Relaxed structures from a DFT study of Fe on Ga's site at the As core of the 30° Shockley partial in GaAs (F-43m)

They can include metastable forms and reference structures, such as a clean host or a free molecule. Learned potentials proposed many of the starting structures, and made any amorphous part.

The defect in the dipole's cell (As288FeGa287, charge -3, net moment 4 μB), relaxed in r2SCAN:
576
Lattice="21.4436 -19.6645 0.9696 20.3312 19.6645 -0.8532 0 0 16.0337" pbc="T T T"
As 12.495 9.407 -0.377
Ga 28.732 10.263 -0.27
As 17.185 6.123 -0.199
As 24.151 6.129 -0.155
Ga 19.502 6.936 -0.16
Ga 26.457 6.953 -0.202
As 19.489 9.393 -0.168
As 26.434 9.405 -0.2
Ga 14.827 10.211 -0.244
Ga 21.806 10.214 -0.155
As 14.858 12.674 -0.212
As 21.82 12.669 -0.115
Ga 17.189 13.485 -0.133
Ga 24.135 13.498 -0.133
As 24.177 15.95 -0.053
Ga 15.146 0.373 0.028
As 17.255 15.941 -0.044
Ga 19.589 16.774 -0.013
As 12.899 -0.416 0.094
Ga 26.859 -2.857 0.227
Ga 12.956 -2.845 0.288
As 31.644 -3.584 0.388
Ga 10.719 -6.15 0.538
Ga 31.625 -6.067 0.484
As 8.406 -6.97 0.625
As 10.691 -3.731 0.593
Ga 6.16 -2.866 0.751
Ga 34 -2.808 0.859
As 6.292 -0.408 0.89
Ga 4.025 0.415 0.993
As 41.215 -0.427 1.1
Ga 38.932 0.41 1.161
As 4.235 2.876 1.208
As 34.161 -0.365 1.281
Ga 6.599 3.675 1.268
As 6.644 6.143 1.358
Ga 34.488 3.75 1.508
As 34.527 6.19 1.539
Ga 8.992 6.926 1.526
As 11.331 2.676 1.596
Ga 11.328 10.25 1.601
As 32.187 2.998 1.675
As 13.661 6.08 1.693
Ga 29.907 7.008 1.677
As 29.894 9.443 1.704
Ga 13.625 3.59 1.756
Ga 27.674 3.684 1.847
As 27.62 6.139 1.792
Ga 15.982 6.915 1.786
Ga 22.984 6.938 1.849
As 15.991 9.383 1.772
As 22.962 9.39 1.845
Ga 18.315 10.202 1.832
Ga 25.271 10.214 1.814
As 30.042 -0.406 1.949
Fe 11.314 0.206 1.871
As 18.42 2.847 1.887
As 25.378 2.857 1.903
Ga 20.726 3.665 1.905
As 20.673 6.119 1.851
As 18.339 12.662 1.873
As 25.273 12.661 1.856
Ga 20.661 13.486 1.897
As 23.218 -0.421 2.034
Ga 18.57 0.395 2.038
Ga 25.515 0.404 1.999
As 20.714 15.941 1.984
Ga 23.037 16.78 1.971
As 16.294 -0.426 2.069
As 18.729 -16.791 2.211
Ga 21.046 -15.963 2.177
Ga 21.101 -6.14 2.249
As 21.043 -3.688 2.178
Ga 16.393 -2.873 2.2
Ga 23.352 -2.872 2.18
As 21.111 -13.506 2.251
Ga 16.501 -12.669 2.313
Ga 23.435 -12.689 2.257
As 16.505 -10.222 2.335
As 23.454 -10.231 2.284
Ga 18.814 -9.405 2.288
Ga 25.781 -9.417 2.324
As 18.792 -6.956 2.268
As 25.77 -6.958 2.297
Ga 14.161 -6.138 2.348
As 14.107 -3.701 2.294
As 28.052 -3.677 2.275
Ga 30.372 -2.819 2.313
Ga 28.095 -6.135 2.367
Ga 32.168 0.658 2.375
As 30.449 -10.256 2.465
Ga 11.882 -9.43 2.465
As 11.874 -7.001 2.5
As 32.794 -6.934 2.525
Ga 7.247 -6.168 2.647
Ga 9.545 -2.837 2.649
As 7.264 -3.737 2.722
Ga 35.135 -6.153 2.751
As 35.191 -3.693 2.841
Ga 37.548 -2.893 2.938
Ga 7.478 0.357 2.938
As 2.833 -0.419 2.972
Ga 0.554 0.414 3.026
As 37.786 -0.438 3.149
Ga 35.505 0.366 3.247
As 7.744 2.822 3.276
As 9.607 -0.558 3.429
As 35.614 2.855 3.462
Ga 10.147 3.536 3.521
As 10.15 6.047 3.557
Ga 33.381 6.995 3.565
As 12.489 9.391 3.631
Ga 31.081 3.852 3.69
As 31.049 6.265 3.684
Ga 12.474 6.905 3.665
Ga 28.735 10.228 3.732
As 14.895 2.8 3.792
As 28.838 2.864 3.839
As 17.173 6.105 3.804
Ga 19.491 6.925 3.846
Ga 26.458 6.949 3.802
As 19.482 9.383 3.838
As 26.431 9.396 3.805
Ga 14.818 10.208 3.763
As 14.845 12.675 3.799
As 21.909 2.849 3.919
Ga 17.203 3.642 3.862
Ga 24.208 3.669 3.901
As 24.154 6.122 3.85
Ga 21.799 10.205 3.852
As 21.812 12.66 3.892
Ga 17.177 13.483 3.88
Ga 24.126 13.489 3.872
As 12.74 -0.462 3.976
As 19.766 -0.422 4.043
As 26.627 -0.42 4.047
Ga 15.032 0.333 4.04
Ga 22.053 0.397 4.029
Ga 28.911 0.384 3.973
As 17.233 15.94 3.977
As 24.166 15.941 3.954
Ga 19.564 16.773 4.001
As 22.183 -16.787 4.175
Ga 17.578 -15.966 4.233
Ga 24.519 -15.961 4.183
As 17.577 -3.695 4.204
As 24.532 -3.693 4.209
Ga 19.872 -2.873 4.172
Ga 26.847 -2.865 4.243
As 17.641 -13.508 4.3
As 24.589 -13.502 4.263
Ga 19.954 -12.687 4.263
Ga 26.927 -12.693 4.322
As 19.969 -10.231 4.289
As 26.953 -10.226 4.343
Ga 22.286 -9.414 4.284
As 15.332 -6.967 4.337
As 22.269 -6.959 4.263
Ga 17.631 -6.141 4.275
Ga 24.588 -6.146 4.286
Ga 12.957 -2.86 4.316
As 13.051 -10.24 4.444
Ga 15.352 -9.409 4.352
Ga 29.289 -9.41 4.444
As 29.299 -6.933 4.397
As 31.659 -3.582 4.393
Ga 10.723 -6.216 4.535
Ga 31.63 -6.068 4.491
As 8.401 -7.002 4.624
As 10.704 -3.803 4.564
Ga 6.147 -2.878 4.748
Ga 34.04 -2.846 4.852
As 6.211 -0.415 4.901
Ga 32.253 0.652 4.858
Ga 3.961 0.42 5.01
As 41.153 -0.425 5.131
Ga 38.868 0.409 5.204
As 4.219 2.878 5.218
As 34.374 -0.431 5.277
Ga 6.587 3.672 5.261
As 6.637 6.138 5.367
Ga 34.509 3.753 5.488
As 34.535 6.191 5.549
Ga 8.989 6.91 5.525
As 11.364 2.737 5.63
As 32.225 2.976 5.639
Ga 11.326 10.244 5.607
As 13.664 6.083 5.701
Ga 29.901 7.007 5.717
As 29.893 9.438 5.727
Ga 13.69 3.602 5.758
Ga 27.665 3.685 5.826
As 27.614 6.138 5.801
Ga 15.988 6.913 5.791
As 15.989 9.379 5.777
Ga 18.314 10.196 5.839
Ga 25.268 10.201 5.82
As 30.24 -0.349 5.943
As 18.422 2.845 5.886
As 25.371 2.855 5.911
Ga 20.729 3.662 5.909
As 20.673 6.116 5.856
Ga 22.983 6.932 5.853
As 22.957 9.384 5.851
As 25.262 12.647 5.86
As 18.337 12.655 5.879
Ga 20.657 13.48 5.903
As 16.313 -0.437 6.032
Ga 11.632 0.284 6.037
Ga 18.588 0.393 6.026
Ga 25.48 0.402 6.037
As 20.706 15.935 5.987
Ga 23.022 16.774 5.972
As 23.195 -0.425 6.061
As 18.712 -16.791 6.224
Ga 21.032 -15.961 6.19
As 21.042 -3.691 6.193
Ga 16.415 -2.882 6.206
Ga 23.349 -2.875 6.193
As 21.104 -13.504 6.261
Ga 16.506 -12.668 6.321
Ga 23.428 -12.683 6.267
As 16.507 -10.222 6.349
As 23.453 -10.225 6.293
Ga 18.815 -9.407 6.3
Ga 25.781 -9.41 6.335
As 18.793 -6.958 6.283
As 25.777 -6.949 6.306
Ga 21.101 -6.142 6.262
As 14.137 -3.732 6.286
As 28.074 -3.658 6.279
Ga 30.4 -2.783 6.312
Ga 14.176 -6.17 6.354
Ga 28.105 -6.121 6.373
As 30.448 -10.268 6.472
Ga 11.893 -9.471 6.471
As 11.895 -7.052 6.489
As 32.788 -6.938 6.535
Ga 7.238 -6.202 6.644
Ga 9.555 -3.035 6.598
As 7.235 -3.769 6.722
Ga 35.128 -6.153 6.77
As 35.173 -3.692 6.877
Ga 7.331 0.395 6.932
Ga 37.525 -2.881 6.961
As 2.792 -0.424 6.979
Ga 0.531 0.418 7.03
As 9.524 -0.632 7.138
As 37.702 -0.42 7.206
Ga 35.409 0.444 7.337
As 7.752 2.826 7.278
As 35.595 2.902 7.486
Ga 10.159 3.555 7.568
As 10.151 6.054 7.569
Ga 33.378 6.984 7.583
As 12.49 9.392 7.638
Ga 31.082 3.732 7.678
As 31.07 6.181 7.685
Ga 12.482 6.909 7.676
Ga 28.728 10.235 7.74
As 14.932 2.829 7.809
As 28.81 2.887 7.838
As 17.185 6.118 7.813
Ga 26.454 6.942 7.813
As 19.485 9.388 7.847
As 26.429 9.391 7.814
Ga 14.823 10.203 7.77
As 14.852 12.667 7.805
Ga 28.997 0.443 7.908
As 21.907 2.849 7.929
Ga 17.239 3.66 7.87
Ga 24.209 3.671 7.91
As 24.148 6.123 7.86
Ga 19.503 6.931 7.854
Ga 21.802 10.205 7.86
As 21.809 12.66 7.9
Ga 17.184 13.48 7.885
Ga 24.123 13.482 7.877
As 26.699 -0.408 8.025
Ga 15.185 0.379 8.026
Ga 22.029 0.396 8.049
As 17.245 15.936 7.976
As 24.148 15.933 7.954
Ga 19.576 16.771 8.01
As 12.935 -0.471 8.05
As 19.738 -0.422 8.062
As 22.178 -16.785 8.182
Ga 24.513 -15.955 8.192
As 17.574 -3.696 8.222
As 24.541 -3.685 8.216
Ga 19.87 -2.873 8.186
Ga 26.859 -2.856 8.244
Ga 17.577 -15.961 8.251
As 17.639 -13.504 8.313
As 24.584 -13.498 8.273
Ga 19.953 -12.686 8.276
Ga 26.925 -12.697 8.332
As 19.972 -10.23 8.3
Ga 22.288 -9.412 8.295
As 22.275 -6.957 8.273
Ga 17.628 -6.145 8.29
Ga 24.593 -6.14 8.293
Ga 12.992 -2.917 8.29
As 26.951 -10.23 8.352
Ga 15.346 -9.418 8.368
Ga 29.287 -9.415 8.45
As 15.327 -6.973 8.359
As 29.295 -6.937 8.405
As 31.643 -3.585 8.405
As 13.041 -10.242 8.474
Ga 10.742 -6.292 8.51
Ga 31.623 -6.069 8.501
As 10.757 -3.89 8.513
As 8.399 -7.001 8.627
Ga 6.123 -2.899 8.75
Ga 33.999 -2.808 8.877
As 6.151 -0.429 8.901
Ga 3.911 0.431 9.003
As 41.187 -0.43 9.147
Ga 38.911 0.409 9.195
As 4.222 2.88 9.222
As 34.163 -0.366 9.301
Ga 6.6 3.664 9.281
As 6.639 6.132 9.376
Ga 34.488 3.748 9.533
Ga 8.99 6.913 9.541
As 34.528 6.188 9.572
Ga 11.328 10.245 9.616
As 9.566 -0.625 9.735
As 11.42 2.792 9.654
As 32.187 2.998 9.695
As 13.683 6.116 9.712
Ga 29.908 7.007 9.696
As 29.894 9.444 9.724
Ga 13.735 3.65 9.776
As 27.62 6.14 9.81
Ga 16.008 6.932 9.803
As 15.998 9.394 9.789
Ga 18.323 10.207 9.85
Ga 25.274 10.211 9.828
As 18.428 2.851 9.902
As 25.378 2.859 9.92
Ga 20.735 3.666 9.921
Ga 27.674 3.685 9.865
As 20.676 6.121 9.867
Ga 22.987 6.938 9.865
As 22.963 9.391 9.86
As 18.343 12.665 9.891
As 25.273 12.659 9.864
Ga 20.665 13.486 9.916
As 30.043 -0.405 9.967
Ga 11.765 0.364 10.002
Ga 25.518 0.405 10.018
As 20.717 15.941 10.002
Ga 23.04 16.775 9.989
As 16.287 -0.423 10.086
As 23.222 -0.42 10.054
Ga 18.574 0.399 10.056
As 18.721 -16.791 10.232
Ga 21.036 -15.96 10.2
As 21.048 -3.689 10.201
Ga 16.409 -2.875 10.221
Ga 23.355 -2.871 10.2
As 21.106 -13.505 10.272
Ga 16.502 -12.672 10.336
Ga 23.428 -12.686 10.28
As 23.452 -10.228 10.303
Ga 18.816 -9.409 10.31
Ga 25.777 -9.414 10.343
As 18.796 -6.959 10.292
As 25.769 -6.956 10.315
Ga 21.105 -6.141 10.27
As 14.121 -3.71 10.313
As 28.052 -3.676 10.291
Ga 30.372 -2.819 10.33
As 16.508 -10.226 10.361
Ga 14.163 -6.155 10.368
Ga 28.094 -6.133 10.382
Ga 9.578 -2.985 10.449
Ga 32.169 0.658 10.394
As 30.449 -10.266 10.479
Ga 11.882 -9.43 10.499
As 11.868 -6.995 10.537
As 32.792 -6.938 10.541
Ga 7.249 -6.185 10.65
As 7.265 -3.748 10.707
Ga 35.134 -6.155 10.768
Ga 7.518 0.39 10.792
As 35.189 -3.695 10.86
Ga 37.546 -2.895 10.961
As 2.832 -0.425 11.014
Ga 0.552 0.415 11.064
As 37.78 -0.441 11.182
Ga 35.502 0.363 11.274
As 7.806 2.82 11.278
As 35.614 2.851 11.485
Ga 10.193 3.574 11.605
As 10.163 6.07 11.578
Ga 33.376 7.01 11.593
As 12.495 9.402 11.648
Ga 31.081 3.856 11.71
As 31.049 6.271 11.705
Ga 12.491 6.921 11.693
Ga 28.742 10.248 11.749
As 14.926 2.849 11.831
As 17.188 6.122 11.826
Ga 26.463 6.96 11.82
As 26.437 9.41 11.823
Ga 14.825 10.215 11.782
As 14.849 12.681 11.817
As 21.911 2.854 11.938
As 28.839 2.867 11.857
Ga 17.242 3.663 11.888
Ga 24.211 3.674 11.919
As 24.158 6.129 11.869
Ga 19.506 6.936 11.865
As 19.492 9.393 11.856
Ga 21.81 10.214 11.869
As 21.827 12.67 11.908
Ga 17.183 13.486 11.899
Ga 24.145 13.497 11.889
Ga 22.054 0.401 12.045
Ga 28.912 0.386 11.991
As 17.242 15.942 11.995
As 24.198 15.951 11.961
Ga 19.576 16.773 12.023
As 12.775 -0.432 12.105
As 19.764 -0.419 12.061
As 26.629 -0.419 12.065
Ga 15.074 0.397 12.058
As 22.186 -16.786 12.193
Ga 24.523 -15.962 12.206
As 17.575 -3.692 12.229
As 24.534 -3.691 12.228
Ga 19.872 -2.871 12.192
Ga 17.577 -15.967 12.255
As 17.642 -13.51 12.322
As 24.588 -13.503 12.283
Ga 19.954 -12.688 12.286
Ga 26.926 -12.694 12.341
As 19.971 -10.232 12.31
Ga 22.287 -9.414 12.305
As 22.271 -6.959 12.283
Ga 17.629 -6.14 12.294
Ga 24.589 -6.145 12.304
Ga 12.941 -2.878 12.303
Ga 26.849 -2.864 12.261
As 26.953 -10.227 12.357
Ga 15.35 -9.405 12.373
As 15.328 -6.964 12.363
As 29.298 -6.931 12.41
As 31.658 -3.583 12.409
As 13.044 -10.218 12.483
Ga 29.288 -9.407 12.456
Ga 10.688 -6.104 12.529
Ga 31.63 -6.068 12.506
As 10.639 -3.642 12.549
As 8.398 -6.974 12.642
Ga 6.193 -2.883 12.764
Ga 34.038 -2.847 12.87
As 6.423 -0.426 12.865
Ga 32.25 0.653 12.878
Ga 4.111 0.407 12.972
As 41.167 -0.427 13.166
Ga 38.878 0.409 13.231
As 4.257 2.871 13.221
As 34.368 -0.433 13.299
Ga 6.618 3.662 13.29
As 6.651 6.135 13.371
Ga 34.508 3.755 13.505
Ga 8.992 6.936 13.545
As 34.536 6.193 13.566
Ga 11.329 10.253 13.626
As 11.39 2.795 13.687
As 32.224 2.978 13.657
As 13.679 6.114 13.727
Ga 29.903 7.025 13.735
As 29.891 9.461 13.747
Ga 13.709 3.641 13.802
Ga 27.666 3.693 13.843
As 27.617 6.149 13.819
Ga 16.002 6.932 13.814
As 16 9.395 13.796
Ga 25.279 10.222 13.841
As 18.427 2.853 13.916
As 25.373 2.86 13.929
Ga 20.734 3.668 13.932
As 20.679 6.124 13.877
Ga 22.99 6.943 13.872
As 22.968 9.396 13.87
Ga 18.325 10.208 13.857
As 18.351 12.665 13.896
As 25.283 12.672 13.882
Ga 20.674 13.49 13.921
As 30.238 -0.349 13.961
Ga 18.578 0.4 14.037
As 20.735 15.945 14.002
Ga 23.062 16.784 13.99
As 16.295 -0.42 14.057
As 23.196 -0.422 14.076
Ga 11.611 0.35 14.127
Ga 25.481 0.406 14.053
As 18.719 -16.791 14.243
Ga 21.039 -15.964 14.21
As 21.042 -3.689 14.21
Ga 16.39 -2.87 14.218
Ga 23.349 -2.872 14.21
As 21.108 -13.506 14.28
Ga 16.507 -12.665 14.339
Ga 23.432 -12.686 14.289
As 23.456 -10.227 14.311
Ga 18.816 -9.405 14.318
As 18.792 -6.956 14.3
As 25.779 -6.949 14.322
Ga 21.101 -6.14 14.279
As 14.101 -3.7 14.309
As 28.075 -3.658 14.296
Ga 30.4 -2.783 14.329
As 16.508 -10.219 14.367
Ga 25.783 -9.41 14.351
Ga 14.157 -6.139 14.365
Ga 28.107 -6.121 14.389
As 30.449 -10.25 14.483
Ga 11.869 -9.386 14.489
As 11.847 -6.941 14.513
As 32.791 -6.932 14.552
Ga 7.258 -6.157 14.675
Ga 9.563 -2.823 14.671
Ga 35.131 -6.15 14.787
As 7.281 -3.722 14.752
As 35.176 -3.69 14.894
Ga 37.529 -2.881 14.977
As 2.91 -0.416 14.968
Ga 0.616 0.412 15.03
Ga 7.538 0.404 14.95
As 37.701 -0.421 15.223
As 9.702 -0.503 15.331
As 7.777 2.86 15.303
Ga 35.409 0.444 15.353
As 35.598 2.901 15.5
Ga 10.169 3.614 15.638
As 10.151 6.099 15.576
Ga 33.373 7 15.587
Ga 31.081 3.736 15.693
As 31.069 6.187 15.699
Ga 12.481 6.927 15.703
As 14.921 2.832 15.843
Ga 28.996 0.444 15.925
As 21.909 2.852 15.949
As 28.81 2.889 15.854
Ga 17.223 3.664 15.898
Ga 24.21 3.675 15.928
As 26.698 -0.408 16.041
As 19.732 -0.419 16.073
Ga 22.024 0.398 16.061
As 22.2 -16.788 16.194
Ga 24.537 -15.97 16.206
As 17.56 -3.689 16.231
As 24.542 -3.685 16.232
Ga 19.858 -2.87 16.197
Ga 17.58 -15.961 16.266
As 17.642 -13.504 16.329
As 24.597 -13.508 16.285
Ga 19.955 -12.685 16.292
Ga 26.936 -12.701 16.344
As 19.973 -10.229 16.316
Ga 22.29 -9.411 16.311
As 22.275 -6.956 16.288
Ga 17.618 -6.137 16.299
Ga 24.594 -6.141 16.31
As 26.955 -10.231 16.364
Ga 15.342 -9.404 16.378
As 15.315 -6.959 16.365
As 29.296 -6.934 16.422
As 13.033 -10.22 16.468
Ga 29.289 -9.411 16.467
